Computed properties of MgIn2SiTeSe3 (Cm)

This crystal was derived from MgTl2SiTe4 (I-42m; itself a constructed crystal) by replacing 75% of the Te by Se in an ordered pattern, then replacing Tl by In.

Method
PBEsol: plane-wave DFT (GPAW), gave the structure
PET-OMat-S: machine-learned potential, relaxed for itself
AK13: DFT with a GGA for band gaps (VASP), at the PBEsol geometry

Computing times, on virtual CPUs of a shared Intel Xeon server
Method | k-points | One run
PBEsol (GPAW) | 5×5×5 | 3.8 min on 2 CPUs
AK13 (VASP) | 5×5×5 | not given
HSE06 (VASP) | 3×3×3 | not given
PET-OMat-S | n/a | under 1 s on 1 CPU
One run is the wall time to compute the 8-atom cell from scratch, at fixed geometry with those k-points, plus any analysis of its bands, orbitals and charges, which differs between methods. Semilocal runs correct the energies, forces and stresses of HSE06 (VASP) for a coarse k-mesh, and a single run's time leaves them out.

Spin-orbit coupling is left out of the properties listed below, though the crystal holds Te. Optical values are for the mean permittivity over polarisations, from direct transitions, broadened by 0.1 eV or more, and lack excitons, local fields and phonons. They have a k-mesh of their own, which can leave them a few per cent off. The onset of absorption is not the band gap. In tests on known crystals, it was typically 23% too low in PBEsol and 8% too low in r2SCAN. They have a k-mesh of their own (8×8×8), which can leave them a few per cent off. In tests on transparent crystals, the index at 589 nm was typically 11% too high in PBEsol and 6% too high in r2SCAN. AK13 is Armiento and Kümmel's GGA for exchange, whose potential mimics the derivative discontinuity, with no correlation.

Structure
The crystal is monoclinic (Cm). Its primitive cell in extended XYZ format, in Å:
8
Lattice="-3.9975 3.9975 3.3648 3.8964 -3.8964 3.1138 4.1422 4.0411 -3.2393" pbc="T T T"
Mg 3.713 -3.713 3.098
Si 0.005 -0.005 3.366
Se 1.288 1.362 4.704
Se -1.311 1.311 1.995
Se 2.78 2.753 1.464
Te 1.396 -1.396 1.777
In -0.201 3.932 3.136
In 4.107 0.346 3.01

Properties
Band gap (eV): PBEsol gives 0.00, AK13 gives 0.50
Formation energy (eV/atom): PBEsol gives −0.488, PET-OMat-S gives −0.530
Volume per atom (Å³): PBEsol gives 26.14, PET-OMat-S gives 29.37
Onset of strong absorption (10 per μm), in eV: AK13 gives 2.14
Reflectance at 589 nm (%): PBEsol gives 41.4, AK13 gives 29.8
Refractive index at 589 nm: PBEsol gives 4.22, AK13 gives 3.34

It has no band gap in PBEsol. r2SCAN in the program VASP has no result, as its relaxation didn't settle in 14 steps.

Stability
At 0 K, PET-OMat-S finds a vibration that is very soft or unstable.